Relaxed structures from a DFT study of these cases:
- dicarbonyl(methylcyclopentadienyl)(nitrosyl)molybdenum adsorbed on Cu2O(100) with 5.6 bridging OH per nm² (a model of copper's native oxide)
- the reaction O-H* + Mo(MeCp)(CO)2(NO) → O-Mo(CO)2(NO)* + MeCpH (Mo(MeCp)(CO)2(NO) = dicarbonyl(methylcyclopentadienyl)(nitrosyl)molybdenum) on Cu2O(100) with 5.6 bridging OH per nm² (a model of copper's native oxide)
- the reaction Mo(MeCp)(CO)2(NO) → Mo(MeCp)(CO)(NO)* + CO (Mo(MeCp)(CO)2(NO) = dicarbonyl(methylcyclopentadienyl)(nitrosyl)molybdenum) on Cu2O(100) with 5.6 bridging OH per nm² (a model of copper's native oxide)
- the reaction Mo(MeCp)(CO)2(NO) → C8H6MoNO3* + H* (by C-H scission; Mo(MeCp)(CO)2(NO) = dicarbonyl(methylcyclopentadienyl)(nitrosyl)molybdenum) on Cu2O(100) with 5.6 bridging OH per nm² (a model of copper's native oxide)
- the reaction Mo(MeCp)(CO)2(NO) → Mo(CO)2(NO)* + MeCp* (Mo(MeCp)(CO)2(NO) = dicarbonyl(methylcyclopentadienyl)(nitrosyl)molybdenum) on Cu2O(100) with 5.6 bridging OH per nm² (a model of copper's native oxide)

They can include metastable forms and reference structures, such as a clean host or a free molecule. Learned potentials proposed many of the starting structures, and made any amorphous part.

A slab (Cu64H16O40), relaxed in r2SCAN+rVV10 with the first 56 atoms held:
120
Lattice="11.9648 0 0 0 11.9648 0 0 0 32.5" pbc="T T F"
H 2.984 0.804 6.008
H 8.967 0.816 6.012
H 5.975 3.802 6.002
H 11.955 3.81 6.005
H 2.991 6.791 6.003
H 8.97 6.787 6
H -0.001 9.783 6.015
H 5.982 9.79 6.003
O 5.976 2.989 6.521
O 11.957 2.994 6.521
O 2.989 5.976 6.522
O 8.971 5.975 6.521
O 5.98 8.975 6.521
O 11.962 8.967 6.53
O 2.984 11.954 6.526
O 8.966 11.963 6.525
Cu 1.565 0.014 7.71
Cu 4.402 0.014 7.711
Cu 7.549 0.019 7.712
Cu 10.384 0.017 7.71
Cu 1.411 3.013 7.706
Cu 4.558 3.011 7.706
Cu 7.394 3.013 7.707
Cu 10.54 3.014 7.707
Cu 1.57 6.001 7.706
Cu 4.406 5.999 7.708
Cu 7.552 5.999 7.706
Cu 10.388 6.001 7.708
Cu 1.416 8.988 7.714
Cu 4.563 8.997 7.706
Cu 7.397 8.995 7.708
Cu 10.542 8.988 7.713
O 5.975 0.001 8.656
O 2.984 2.988 8.651
O 8.967 2.99 8.653
O 5.98 5.982 8.652
O 11.962 5.983 8.652
O 2.992 8.972 8.655
O 8.968 8.971 8.656
O 11.957 11.963 8.655
Cu 2.983 1.487 9.714
Cu 5.978 1.505 9.71
Cu 8.969 1.488 9.714
Cu 11.958 1.503 9.708
Cu 2.985 4.491 9.708
Cu 5.98 4.481 9.716
Cu 8.97 4.493 9.71
Cu 11.96 4.482 9.714
Cu 2.989 7.469 9.715
Cu 5.978 7.486 9.708
Cu 8.969 7.469 9.718
Cu 11.961 7.485 9.71
Cu 2.986 10.476 9.71
Cu 5.977 10.464 9.718
Cu 8.969 10.476 9.71
Cu 11.958 10.46 9.715
O 0.001 2.99 10.788
O 5.978 2.99 10.79
O 2.988 5.977 10.788
O 8.972 5.978 10.793
O 5.975 8.971 10.792
O 11.955 8.97 10.793
O 2.989 11.962 10.79
O 8.969 11.962 10.791
Cu 1.494 2.986 11.861
Cu 4.491 2.986 11.869
Cu 7.471 2.987 11.86
Cu 10.476 2.986 11.863
Cu 1.501 5.976 11.867
Cu 4.479 5.977 11.865
Cu 7.483 5.977 11.869
Cu 10.468 5.977 11.861
Cu 1.483 8.968 11.863
Cu 4.482 8.966 11.867
Cu 7.463 8.966 11.872
Cu 10.464 8.969 11.87
Cu 1.5 11.961 11.867
Cu 4.481 11.957 11.866
Cu 7.482 11.959 11.87
Cu 10.465 11.961 11.86
O 11.963 0.001 12.926
O 2.992 2.986 12.929
O 8.972 2.982 12.919
O 0.001 5.974 12.928
O 5.982 5.976 12.927
O 2.98 8.964 12.926
O 8.964 8.97 12.938
O 5.982 11.956 12.93
Cu 2.999 1.415 13.877
Cu 8.982 1.409 13.864
Cu 0.007 1.573 13.874
Cu 5.994 1.565 13.874
Cu 0.006 4.401 13.875
Cu 5.991 4.404 13.874
Cu 3 4.555 13.879
Cu 8.991 4.558 13.861
Cu 2.983 7.394 13.876
Cu 9.01 7.396 13.884
Cu 0.008 7.546 13.876
Cu 5.974 7.548 13.874
Cu 0.009 10.395 13.875
Cu 5.975 10.383 13.875
Cu 2.983 10.537 13.873
Cu 9.005 10.543 13.887
O 0.095 8.971 15.047
O 8.978 0.001 15.067
O 5.969 2.985 15.058
O 11.932 2.987 15.064
O 2.934 5.973 15.056
O 8.984 5.969 15.06
O 5.934 8.965 15.059
O 2.938 11.959 15.051
H 9.801 0.033 15.57
H 0.775 2.987 15.593
H 6.78 2.986 15.581
H 9.805 5.939 15.568
H 3.718 5.987 15.619
H 6.735 8.965 15.597
H 11.306 8.972 15.647
H 3.722 11.946 15.613

A slab (C7Cu64H23MoNO42), relaxed in r2SCAN+rVV10 with the first 56 atoms held:
138
Lattice="11.9648 0 0 0 11.9648 0 0 0 32.5" pbc="T T F"
H 2.984 0.804 6.008
H 8.967 0.816 6.012
H 5.975 3.802 6.002
H 11.955 3.81 6.005
H 2.991 6.791 6.003
H 8.97 6.787 6
H 5.982 9.79 6.003
H 11.963 9.783 6.015
O 5.976 2.989 6.521
O 11.957 2.994 6.521
O 2.989 5.976 6.522
O 8.971 5.975 6.521
O 5.98 8.975 6.521
O 11.962 8.967 6.53
O 2.984 11.954 6.526
O 8.966 11.963 6.525
Cu 1.565 0.014 7.71
Cu 4.402 0.014 7.711
Cu 7.549 0.019 7.711
Cu 10.384 0.017 7.71
Cu 1.411 3.013 7.706
Cu 4.558 3.011 7.706
Cu 7.394 3.013 7.707
Cu 10.54 3.014 7.707
Cu 1.57 6.001 7.707
Cu 4.406 5.999 7.708
Cu 7.552 5.999 7.706
Cu 10.388 6.001 7.708
Cu 1.416 8.988 7.714
Cu 4.563 8.997 7.707
Cu 7.397 8.995 7.708
Cu 10.542 8.988 7.713
O 5.975 0.001 8.656
O 2.984 2.989 8.651
O 8.967 2.991 8.653
O 5.98 5.982 8.652
O 11.962 5.983 8.652
O 2.992 8.972 8.655
O 8.968 8.971 8.656
O 11.957 11.963 8.655
Cu 2.983 1.487 9.713
Cu 5.978 1.505 9.71
Cu 8.969 1.488 9.714
Cu 11.959 1.503 9.708
Cu 2.985 4.491 9.708
Cu 5.98 4.481 9.716
Cu 8.97 4.493 9.71
Cu 11.96 4.482 9.714
Cu 2.989 7.469 9.715
Cu 5.978 7.486 9.708
Cu 8.969 7.469 9.718
Cu 11.961 7.485 9.71
Cu 2.986 10.476 9.71
Cu 5.977 10.463 9.717
Cu 8.969 10.476 9.71
Cu 11.958 10.46 9.715
O 9.002 -0.001 10.799
O 0.007 2.991 10.78
O 6.052 2.993 10.792
O 2.966 5.975 10.79
O 8.976 5.976 10.787
O 6.054 8.968 10.792
O 11.943 8.97 10.792
O 2.831 11.962 10.785
Cu 1.512 2.989 11.83
Cu 4.529 2.977 11.825
Cu 4.484 5.981 11.835
Cu 1.528 8.955 11.772
Cu 4.528 8.972 11.822
Cu 4.38 11.957 11.77
Cu 7.438 11.953 11.777
Cu 10.519 2.938 11.893
Cu 7.547 2.953 11.88
Cu 1.476 6 11.877
Cu 7.483 5.981 11.853
Cu 10.448 6.002 11.882
Cu 7.54 9.017 11.894
Cu 10.459 9.001 11.872
Cu 10.455 11.956 11.937
Cu 1.403 11.918 11.963
O 5.9 11.949 12.791
O 3.017 2.965 12.876
O 5.984 5.977 12.907
O 3.003 8.993 12.858
O 9.047 2.871 12.973
O 11.938 6.026 12.951
O 9.024 9.105 13.004
O 11.898 11.922 13.082
Cu 3.047 1.392 13.835
Cu 5.864 1.554 13.776
Cu 5.939 4.389 13.833
Cu 3.062 4.549 13.808
Cu 8.918 4.48 13.84
Cu 3.066 7.391 13.776
Cu 8.887 7.457 13.818
Cu 0.132 7.647 13.791
Cu 5.974 7.559 13.847
Cu 5.908 10.392 13.802
Cu 3.15 10.569 13.796
Cu 8.584 1.35 13.896
Cu 0.224 1.627 13.852
Cu 0.169 4.466 13.884
Cu 8.605 10.653 13.936
H 0.726 9.87 14.264
Cu 10.939 11.57 14.684
O 0.346 9.165 14.808
O 8.734 5.965 14.906
O 7.861 0.043 15.002
O 0.299 3.045 15.044
O 5.791 2.958 14.998
O 3.098 5.975 14.985
O 5.893 8.986 15.017
O 3.101 11.946 15.043
H 3.948 5.975 15.444
H 3.95 0.015 15.505
H 1.155 3.06 15.49
H 6.565 2.919 15.574
H 9.384 5.996 15.617
H 6.699 8.992 15.557
H 8.27 0.119 15.875
H 3.021 9.516 16.2
H 2.469 7.839 16.349
N 9.633 9.088 16.431
C 10.421 11.598 16.545
O 8.532 8.644 16.602
Mo 11.269 9.8 16.551
C 2.656 8.761 16.899
O 9.846 0.536 17.062
H 3.458 8.566 17.618
C 1.438 9.219 17.614
H 1.687 11.425 17.671
C 1.105 10.554 17.936
H 0.358 7.307 17.999
C 0.391 8.382 18.092
C 11.831 10.547 18.658
C 11.398 9.204 18.763
H 11.332 11.411 19.07
H 10.496 8.863 19.247

A slab (C7Cu64H23MoNO42), relaxed in r2SCAN+rVV10 with the first 56 atoms held:
138
Lattice="11.9648 0 0 0 11.9648 0 0 0 32.5" pbc="T T F"
H 2.984 0.804 6.008
H 8.967 0.816 6.012
H 5.975 3.802 6.002
H 11.955 3.81 6.005
H 2.991 6.791 6.003
H 8.97 6.787 6
H -0.001 9.783 6.015
H 5.982 9.79 6.003
O 5.976 2.989 6.521
O 11.957 2.994 6.521
O 2.989 5.976 6.522
O 8.971 5.975 6.521
O 5.98 8.975 6.521
O 11.962 8.967 6.53
O 2.984 11.954 6.526
O 8.966 11.963 6.525
Cu 1.565 0.014 7.71
Cu 4.402 0.014 7.711
Cu 7.549 0.019 7.712
Cu 10.384 0.017 7.71
Cu 1.411 3.013 7.706
Cu 4.558 3.011 7.706
Cu 7.394 3.013 7.707
Cu 10.54 3.014 7.707
Cu 1.57 6.001 7.706
Cu 4.406 5.999 7.708
Cu 7.552 5.999 7.706
Cu 10.388 6.001 7.708
Cu 1.416 8.988 7.714
Cu 4.563 8.997 7.706
Cu 7.397 8.995 7.708
Cu 10.542 8.988 7.713
O 5.975 0.001 8.656
O 2.984 2.988 8.651
O 8.967 2.99 8.653
O 5.98 5.982 8.652
O 11.962 5.983 8.652
O 2.992 8.972 8.655
O 8.968 8.971 8.656
O 11.957 11.963 8.655
Cu 2.983 1.487 9.714
Cu 5.978 1.505 9.71
Cu 8.969 1.488 9.714
Cu 11.958 1.503 9.708
Cu 2.985 4.491 9.708
Cu 5.98 4.481 9.716
Cu 8.97 4.493 9.71
Cu 11.96 4.482 9.714
Cu 2.989 7.469 9.715
Cu 5.978 7.486 9.708
Cu 8.969 7.469 9.718
Cu 11.961 7.485 9.71
Cu 2.986 10.476 9.71
Cu 5.977 10.464 9.717
Cu 8.969 10.476 9.71
Cu 11.958 10.46 9.715
O 8.991 0 10.798
O 0.019 2.988 10.787
O 6.011 2.993 10.795
O 3.033 5.976 10.788
O 8.952 5.978 10.784
O 6.025 8.968 10.793
O 11.955 8.97 10.784
O 2.858 11.961 10.792
Cu 1.558 8.935 11.735
Cu 7.443 0 11.798
Cu 1.528 5.921 11.84
Cu 10.459 5.921 11.826
Cu 4.517 8.972 11.846
Cu 10.441 9.013 11.823
Cu 4.395 11.96 11.794
Cu 10.446 0.022 11.931
Cu 10.512 2.947 11.886
Cu 1.514 2.975 11.862
Cu 4.51 2.976 11.86
Cu 7.509 2.971 11.872
Cu 4.522 5.973 11.87
Cu 7.49 5.98 11.892
Cu 7.517 9.02 11.879
Cu 1.418 11.952 11.954
O 5.912 11.961 12.823
O 9.015 2.92 12.947
O 3.013 2.968 12.931
O 0.003 5.84 12.865
O 2.991 8.977 12.884
O 6.003 5.968 12.967
O 9.009 9.116 12.96
O 11.903 0.021 13.051
Cu 0.057 7.503 13.613
Cu 5.885 1.563 13.806
Cu 3.059 7.387 13.813
Cu 9.117 7.46 13.769
Cu 5.947 10.403 13.819
Cu 3.155 10.539 13.835
Cu 3.052 1.384 13.871
Cu 8.626 1.403 13.903
Cu 0.171 1.631 13.927
Cu 0.14 4.355 13.919
Cu 5.965 4.384 13.894
Cu 9.046 4.511 13.855
Cu 3.051 4.556 13.86
Cu 5.99 7.56 13.881
Cu 8.684 10.668 13.925
H 1 9.564 14.297
O 0.145 9.133 14.452
Cu 11.121 11.39 14.674
O 9.221 6 14.915
O 8.046 0.066 15.045
O 3.072 5.991 15.035
O 5.944 8.999 15.03
O 5.837 2.949 15.05
O 3.106 11.921 15.062
O 0.232 3.006 15.165
H 3.914 5.992 15.508
H 3.946 11.947 15.539
H 6.626 2.884 15.602
H 1.086 3.012 15.613
H 8.523 6.098 15.574
H 6.757 9.001 15.559
H 8.533 0.13 15.879
H 0.841 6.051 16.294
N 9.604 8.911 16.303
H 2.203 8.325 16.418
Mo 11.296 9.485 16.387
O 8.498 8.492 16.525
C 10.637 11.357 16.567
H 11.168 6.019 16.964
C 1.435 8.592 17.134
O 10.149 0.303 17.151
C 0.241 6.279 17.178
C 0.393 7.716 17.554
H 1.876 10.731 17.563
C 1.259 9.86 17.726
H 0.591 5.631 17.987
C 11.528 8.475 18.441
C 0.083 9.792 18.543
H 10.641 8.105 18.935
H 11.647 10.593 19.145

A slab (C2Cu64H15MoNO43), relaxed in r2SCAN+rVV10 with the first 56 atoms held:
126
Lattice="11.9648 0 0 0 11.9648 0 0 0 32.5" pbc="T T F"
H 2.984 0.804 6.008
H 8.967 0.816 6.012
H 5.975 3.802 6.002
H 11.955 3.81 6.005
H 2.991 6.791 6.003
H 8.97 6.787 6
H 5.982 9.79 6.003
H 11.963 9.783 6.015
O 5.976 2.989 6.521
O 11.957 2.994 6.521
O 2.989 5.976 6.522
O 8.971 5.975 6.521
O 5.98 8.975 6.521
O 11.962 8.967 6.53
O 2.984 11.954 6.526
O 8.966 11.963 6.525
Cu 1.565 0.014 7.71
Cu 4.402 0.014 7.711
Cu 7.549 0.019 7.711
Cu 10.384 0.017 7.71
Cu 1.411 3.013 7.706
Cu 4.558 3.011 7.706
Cu 7.394 3.013 7.707
Cu 10.54 3.014 7.707
Cu 1.57 6.001 7.707
Cu 4.406 5.999 7.708
Cu 7.552 5.999 7.706
Cu 10.388 6.001 7.708
Cu 1.416 8.988 7.714
Cu 4.563 8.997 7.707
Cu 7.397 8.995 7.708
Cu 10.542 8.988 7.713
O 5.975 0.001 8.656
O 2.984 2.989 8.651
O 8.967 2.991 8.653
O 5.98 5.982 8.652
O 11.962 5.983 8.652
O 2.992 8.972 8.655
O 8.968 8.971 8.656
O 11.957 11.963 8.655
Cu 2.983 1.487 9.713
Cu 5.978 1.505 9.71
Cu 8.969 1.488 9.714
Cu 11.959 1.503 9.708
Cu 2.985 4.491 9.708
Cu 5.98 4.481 9.716
Cu 8.97 4.493 9.71
Cu 11.96 4.482 9.714
Cu 2.989 7.469 9.715
Cu 5.978 7.486 9.708
Cu 8.969 7.469 9.718
Cu 11.961 7.485 9.71
Cu 2.986 10.476 9.71
Cu 5.977 10.463 9.717
Cu 8.969 10.476 9.71
Cu 11.958 10.46 9.715
O 0.017 2.989 10.788
O 5.953 2.991 10.787
O 2.997 5.976 10.79
O 8.953 5.981 10.792
O 6.047 8.97 10.794
O 11.911 8.97 10.788
O 2.973 11.963 10.793
O 8.947 11.96 10.791
Cu 7.448 2.998 11.848
Cu 10.478 2.986 11.844
Cu 1.492 5.928 11.849
Cu 1.482 8.965 11.793
Cu 4.506 8.965 11.8
Cu 1.47 0.028 11.858
Cu 10.434 0.034 11.86
Cu 1.496 2.978 11.884
Cu 4.478 2.981 11.88
Cu 10.447 5.929 11.852
Cu 4.489 5.977 11.872
Cu 7.481 5.991 11.884
Cu 7.49 8.97 11.946
Cu 10.418 8.973 11.857
Cu 7.465 11.948 11.87
Cu 4.47 11.956 11.868
O 2.987 8.96 12.835
O 11.926 0.064 12.923
O 8.963 3.003 12.882
O 11.947 5.867 12.905
O 5.99 5.992 12.945
O 5.976 11.945 12.933
O 2.992 2.974 12.957
O 8.993 8.972 13.023
Cu 2.918 7.398 13.815
Cu 0.111 7.462 13.802
Cu 0.126 10.428 13.806
Cu 2.91 10.519 13.817
Cu 2.929 1.4 13.894
Cu 8.893 1.452 13.853
Cu 5.945 1.558 13.874
Cu 11.902 1.598 13.927
Cu 11.919 4.339 13.92
Cu 5.948 4.415 13.882
Cu 2.935 4.549 13.892
Cu 8.985 4.54 13.879
Cu 5.739 7.555 13.869
Cu 5.744 10.383 13.866
Cu 9.133 7.416 14.011
Cu 9.025 10.521 14.016
O 0.39 8.94 14.801
O 8.757 0.06 15.048
O 5.861 2.984 15.045
O 2.783 5.996 15.02
O 5.438 8.971 15.006
O 2.769 11.919 15.023
O 8.958 5.924 15.092
O 11.796 2.972 15.153
H 6.627 2.982 15.633
H 0.596 2.963 15.742
H 9.682 5.844 15.725
H 3.51 6.029 15.654
H 6.089 8.967 15.722
H 3.491 11.884 15.662
H 9.388 0.162 15.769
Mo 10.773 8.992 16.001
C 8.834 8.983 16.415
O 7.718 8.954 16.725
C 10.841 10.642 17.026
N 11.006 8.044 17.514
O 10.869 11.645 17.601
O 11.184 7.451 18.509

A slab (C2Cu64H15MoNO43), relaxed in r2SCAN+rVV10 with the first 56 atoms held:
126
Lattice="11.9648 0 0 0 11.9648 0 0 0 32.5" pbc="T T F"
H 2.984 0.804 6.008
H 8.967 0.816 6.012
H 5.975 3.802 6.002
H 11.955 3.81 6.005
H 2.991 6.791 6.003
H 8.97 6.787 6
H -0.001 9.783 6.015
H 5.982 9.79 6.003
O 5.976 2.989 6.521
O 11.957 2.994 6.521
O 2.989 5.976 6.522
O 8.971 5.975 6.521
O 5.98 8.975 6.521
O 11.962 8.967 6.53
O 2.984 11.954 6.526
O 8.966 11.963 6.525
Cu 1.565 0.014 7.71
Cu 4.402 0.014 7.711
Cu 7.549 0.019 7.712
Cu 10.384 0.017 7.71
Cu 1.411 3.013 7.706
Cu 4.558 3.011 7.706
Cu 7.394 3.013 7.707
Cu 10.54 3.014 7.707
Cu 1.57 6.001 7.706
Cu 4.406 5.999 7.708
Cu 7.552 5.999 7.706
Cu 10.388 6.001 7.708
Cu 1.416 8.988 7.714
Cu 4.563 8.997 7.706
Cu 7.397 8.995 7.708
Cu 10.542 8.988 7.713
O 5.975 0.001 8.656
O 2.984 2.988 8.651
O 8.967 2.99 8.653
O 5.98 5.982 8.652
O 11.962 5.983 8.652
O 2.992 8.972 8.655
O 8.968 8.971 8.656
O 11.957 11.963 8.655
Cu 2.983 1.487 9.714
Cu 5.978 1.505 9.71
Cu 8.969 1.488 9.714
Cu 11.958 1.503 9.708
Cu 2.985 4.491 9.708
Cu 5.98 4.481 9.716
Cu 8.97 4.493 9.71
Cu 11.96 4.482 9.714
Cu 2.989 7.469 9.715
Cu 5.978 7.486 9.708
Cu 8.969 7.469 9.718
Cu 11.961 7.485 9.71
Cu 2.986 10.476 9.71
Cu 5.977 10.464 9.717
Cu 8.969 10.476 9.71
Cu 11.958 10.46 9.715
O 2.891 0.004 10.795
O 0.046 2.984 10.793
O 5.894 2.991 10.797
O 3.042 5.98 10.786
O 8.801 5.979 10.772
O 6.123 8.97 10.774
O 11.954 8.966 10.791
O 9.064 11.96 10.799
Cu 4.432 0.034 11.804
Cu 7.528 0.013 11.816
Cu 10.475 2.948 11.801
Cu 7.417 2.965 11.829
Cu 1.491 5.941 11.762
Cu 10.331 5.931 11.764
Cu 1.551 9.001 11.762
Cu 4.607 9.018 11.787
Cu 1.505 3.045 11.917
Cu 4.433 3.07 11.928
Cu 7.368 5.968 11.922
Cu 7.573 8.977 11.905
Cu 10.507 8.959 11.921
Cu 1.441 11.921 11.943
Cu 4.455 6.006 11.962
Cu 10.506 11.882 11.96
O 11.885 5.888 12.717
O 5.977 0.033 12.804
O 8.958 2.94 12.834
O 3.084 9.072 12.781
O 2.96 3.202 13.041
O 9.038 8.968 13.021
O 5.926 5.977 13.063
O 0.001 11.78 13.098
Cu 0.147 7.485 13.594
Cu 8.922 1.401 13.842
Cu 5.96 1.559 13.828
Cu 11.816 4.415 13.812
Cu 8.922 4.492 13.819
Cu 2.998 7.526 13.776
Cu 5.983 10.462 13.815
Cu 3.068 10.613 13.797
Cu 11.888 1.456 13.923
Cu 2.985 1.57 13.889
Cu 5.99 4.375 13.95
Cu 2.743 4.806 13.942
Cu 8.942 7.365 13.907
Cu 5.947 7.591 13.932
Cu 8.893 10.558 13.925
Cu 0.342 10.177 13.966
O 11.621 2.973 14.93
O 0.712 8.648 14.89
O 2.98 0.074 14.97
O 8.85 5.895 15.014
O 5.903 9.071 15.031
O 8.78 0.031 15.077
O 5.916 2.919 15.078
O 2.612 6.279 15.143
H 3.735 0.081 15.572
H 6.702 2.884 15.638
H 9.614 5.873 15.606
H 6.669 9.083 15.619
H 9.536 0.04 15.677
H 0.141 3.058 15.762
H 3.332 6.218 15.783
Mo 0.664 7.11 16.208
N 0.476 5.466 16.95
C 10.921 7.709 16.965
O 0.345 4.368 17.372
O 9.923 8.064 17.415
C 1.501 7.719 17.869
O 1.974 8.084 18.852

A slab (Cu64H16O40), relaxed in r2SCAN+rVV10 with the first 56 atoms held:
120
Lattice="11.9648 0 0 0 11.9648 0 0 0 32.5" pbc="T T F"
H 2.984 0.804 6.008
H 8.967 0.816 6.012
H 5.975 3.802 6.002
H 11.955 3.81 6.005
H 2.991 6.791 6.003
H 8.97 6.787 6
H -0.001 9.783 6.015
H 5.982 9.79 6.003
O 5.976 2.989 6.521
O 11.957 2.994 6.521
O 2.989 5.976 6.522
O 8.971 5.975 6.521
O 5.98 8.975 6.521
O 11.962 8.967 6.53
O 2.984 11.954 6.526
O 8.966 11.963 6.525
Cu 1.565 0.014 7.71
Cu 4.402 0.014 7.711
Cu 7.549 0.019 7.712
Cu 10.384 0.017 7.71
Cu 1.411 3.013 7.706
Cu 4.558 3.011 7.706
Cu 7.394 3.013 7.707
Cu 10.54 3.014 7.707
Cu 1.57 6.001 7.706
Cu 4.406 5.999 7.708
Cu 7.552 5.999 7.706
Cu 10.388 6.001 7.708
Cu 1.416 8.988 7.714
Cu 4.563 8.997 7.706
Cu 7.397 8.995 7.708
Cu 10.542 8.988 7.713
O 5.975 0.001 8.656
O 2.984 2.988 8.651
O 8.967 2.99 8.653
O 5.98 5.982 8.652
O 11.962 5.983 8.652
O 2.992 8.972 8.655
O 8.968 8.971 8.656
O 11.957 11.963 8.655
Cu 2.983 1.487 9.714
Cu 5.978 1.505 9.71
Cu 8.969 1.488 9.714
Cu 11.958 1.503 9.708
Cu 2.985 4.491 9.708
Cu 5.98 4.481 9.716
Cu 8.97 4.493 9.71
Cu 11.96 4.482 9.714
Cu 2.989 7.469 9.715
Cu 5.978 7.486 9.708
Cu 8.969 7.469 9.718
Cu 11.961 7.485 9.71
Cu 2.986 10.476 9.71
Cu 5.977 10.464 9.718
Cu 8.969 10.476 9.71
Cu 11.958 10.46 9.715
O 5.977 2.99 10.792
O 11.962 2.99 10.788
O 2.989 5.977 10.789
O 8.967 5.978 10.793
O 5.98 8.971 10.791
O 11.96 8.97 10.793
O 2.982 11.962 10.791
O 8.969 11.962 10.791
Cu 1.488 2.986 11.864
Cu 4.488 2.986 11.87
Cu 7.471 2.987 11.864
Cu 10.474 2.988 11.867
Cu 1.5 5.976 11.867
Cu 4.48 5.977 11.866
Cu 7.478 5.978 11.871
Cu 10.461 5.976 11.865
Cu 1.489 8.968 11.865
Cu 4.491 8.968 11.869
Cu 7.472 8.967 11.866
Cu 10.472 8.967 11.871
Cu 1.494 11.96 11.87
Cu 4.476 11.959 11.863
Cu 7.479 11.96 11.867
Cu 10.461 11.96 11.866
O 2.987 2.985 12.93
O 8.972 2.988 12.926
O 5.978 5.98 12.932
O 11.963 5.975 12.926
O 2.99 8.968 12.928
O 8.972 8.965 12.931
O 5.977 11.959 12.926
O 11.959 11.96 12.932
Cu 3 1.412 13.876
Cu 8.969 1.415 13.873
Cu 5.985 1.567 13.872
Cu 11.963 1.569 13.876
Cu -0.001 4.403 13.874
Cu 5.984 4.405 13.876
Cu 2.995 4.559 13.875
Cu 8.978 4.559 13.876
Cu 2.994 7.395 13.875
Cu 8.977 7.393 13.878
Cu 0.004 7.548 13.873
Cu 5.991 7.553 13.878
Cu 0.002 10.386 13.876
Cu 5.991 10.388 13.875
Cu 2.998 10.54 13.875
Cu 8.969 10.541 13.874
O 5.948 2.985 15.058
O 11.924 2.987 15.062
O 2.959 5.977 15.06
O 8.94 5.975 15.063
O 5.959 8.971 15.063
O 11.931 8.966 15.059
O 2.966 11.958 15.06
O 8.927 11.961 15.057
H 0.764 2.987 15.595
H 6.753 2.984 15.591
H 3.764 5.978 15.591
H 9.747 5.976 15.594
H 0.771 8.966 15.591
H 6.768 8.972 15.59
H 3.773 11.957 15.59
H 9.731 11.96 15.592

A slab (C8Cu64H23MoNO43), relaxed in r2SCAN+rVV10 with the first 56 atoms held:
140
Lattice="11.9648 0 0 0 11.9648 0 0 0 32.5" pbc="T T F"
H 2.984 0.804 6.008
H 8.967 0.816 6.012
H 5.975 3.802 6.002
H 11.955 3.81 6.005
H 2.991 6.791 6.003
H 8.97 6.787 6
H -0.001 9.783 6.015
H 5.982 9.79 6.003
O 5.976 2.989 6.521
O 11.957 2.994 6.521
O 2.989 5.976 6.522
O 8.971 5.975 6.521
O 5.98 8.975 6.521
O 11.962 8.967 6.53
O 2.984 11.954 6.526
O 8.966 11.963 6.525
Cu 1.565 0.014 7.71
Cu 4.402 0.014 7.711
Cu 7.549 0.019 7.712
Cu 10.384 0.017 7.71
Cu 1.411 3.013 7.706
Cu 4.558 3.011 7.706
Cu 7.394 3.013 7.707
Cu 10.54 3.014 7.707
Cu 1.57 6.001 7.706
Cu 4.406 5.999 7.708
Cu 7.552 5.999 7.706
Cu 10.388 6.001 7.708
Cu 1.416 8.988 7.714
Cu 4.563 8.997 7.706
Cu 7.397 8.995 7.708
Cu 10.542 8.988 7.713
O 5.975 0.001 8.656
O 2.984 2.988 8.651
O 8.967 2.99 8.653
O 5.98 5.982 8.652
O 11.962 5.983 8.652
O 2.992 8.972 8.655
O 8.968 8.971 8.656
O 11.957 11.963 8.655
Cu 2.983 1.487 9.714
Cu 5.978 1.505 9.71
Cu 8.969 1.488 9.714
Cu 11.958 1.503 9.708
Cu 2.985 4.491 9.708
Cu 5.98 4.481 9.716
Cu 8.97 4.493 9.71
Cu 11.96 4.482 9.714
Cu 2.989 7.469 9.715
Cu 5.978 7.486 9.708
Cu 8.969 7.469 9.718
Cu 11.961 7.485 9.71
Cu 2.986 10.476 9.71
Cu 5.977 10.464 9.718
Cu 8.969 10.476 9.71
Cu 11.958 10.46 9.715
O 2.963 0 10.795
O 5.931 2.995 10.794
O 11.953 2.993 10.783
O 3.06 5.975 10.783
O 9.037 5.973 10.79
O 5.836 8.97 10.779
O 11.922 8.97 10.805
O 9.114 11.96 10.783
Cu 4.513 0.049 11.79
Cu 7.586 0.033 11.793
Cu 7.45 2.965 11.835
Cu 10.456 2.981 11.847
Cu 7.524 5.924 11.832
Cu 10.56 6.048 11.836
Cu 7.357 9.018 11.797
Cu 10.388 8.973 11.818
Cu 1.465 2.995 11.876
Cu 4.439 3.011 11.882
Cu 4.545 5.973 11.873
Cu 1.597 6.11 11.876
Cu 1.454 8.992 11.862
Cu 4.353 9.011 11.879
Cu 1.522 11.922 11.946
Cu 10.549 11.876 11.947
O 6.059 0.118 12.791
O 8.86 8.957 12.842
O 8.955 2.961 12.902
O 6.055 5.982 12.933
O 0.096 6.211 12.916
O 2.938 3.017 12.965
O 2.883 9.047 12.998
O 0.055 11.863 13.046
Cu 8.899 7.233 13.547
Cu 11.863 1.61 13.779
Cu 0.033 4.594 13.785
Cu 8.914 4.569 13.797
Cu 5.974 7.594 13.817
Cu 5.978 10.52 13.758
Cu 9.046 1.38 13.853
Cu 3.333 1.475 13.884
Cu 6.101 1.624 13.852
Cu 6.115 4.428 13.91
Cu 3.13 4.589 13.89
Cu 3.136 7.465 13.895
Cu 8.884 10.483 13.87
Cu 3.228 10.658 13.858
Cu 11.493 7.548 14.052
Cu 0.741 11.383 14.727
O 3.934 0.072 14.919
O 11.783 3.125 14.867
O 5.753 9.078 14.888
O 3.228 6.022 15.04
O 9.245 5.976 15.025
O 9.035 11.916 15.021
O 6.091 3.011 15.082
H 10.211 5.87 15.128
O 10.609 8.422 15.422
H 0.508 3.083 15.54
H 4.049 6.026 15.55
H 9.872 11.842 15.505
H 6.872 2.984 15.648
H 6.393 9.096 15.614
H 3.551 0.054 15.804
H 11.161 8.996 15.994
Mo 8.771 7.786 16.251
H 2.884 9.703 16.324
C 1.27 11.278 16.588
H 1.832 0.243 16.697
N 7.15 7.123 16.698
C 1.889 9.962 16.67
O 6.114 6.629 16.953
H 0.544 7.019 16.963
C 8.369 9.526 17.114
H 2.244 7.333 17.283
C 1.022 9.094 17.309
C 11.961 11.153 17.27
H 11.296 0.01 17.502
C 1.233 7.637 17.555
C 11.823 9.842 17.691
O 8.122 10.499 17.671
C 9.399 7.22 18.004
H 10.992 9.448 18.263
H 1.063 7.382 18.604
O 9.75 6.876 19.043
